Relaxed structures from a DFT study of perovskite CaHfO3; (110) film at -2% biaxial strain

They can include metastable forms, forms that only their symmetry keeps from distorting, and reference structures, such as a clean host or a free molecule. Many lattices were held, and may come from another functional. Learned potentials proposed many of the starting structures, and made any amorphous part.

A crystal, started in the perovskite structure (CaHfO3), relaxed in PBEsol while clamped as a (110) film:
{"group": "Pnma", "cell": {"a": 5.758, "b": 7.79, "c": 5.508}, "sites": [["Ca", "4c", 0.0542, 0.75, 0.4857], ["Hf", "4a", 0, 0, 0], ["O", "4c", 0.0425, 0.25, 0.1119], ["O", "8d", 0.2016, 0.0577, 0.6983]]}

A crystal, started in the perovskite structure (CaHfO3), relaxed in r2SCAN+rVV10 while clamped as a (110) film:
{"group": "Pnma", "cell": {"a": 5.76, "b": 7.794, "c": 5.511}, "sites": [["Ca", "4c", 0.0542, 0.75, 0.4862], ["Hf", "4a", 0, 0, 0], ["O", "4c", 0.0415, 0.25, 0.1103], ["O", "8d", 0.2014, 0.0567, 0.6979]]}

A crystal, started in the perovskite structure (CaHfO3), relaxed in LDA while clamped as a (110) film:
{"group": "Pnma", "cell": {"a": 5.71, "b": 7.718, "c": 5.457}, "sites": [["Ca", "4c", 0.0562, 0.75, 0.4849], ["Hf", "4a", 0, 0, 0], ["O", "4c", 0.0444, 0.25, 0.1148], ["O", "8d", 0.2008, 0.0592, 0.6972]]}
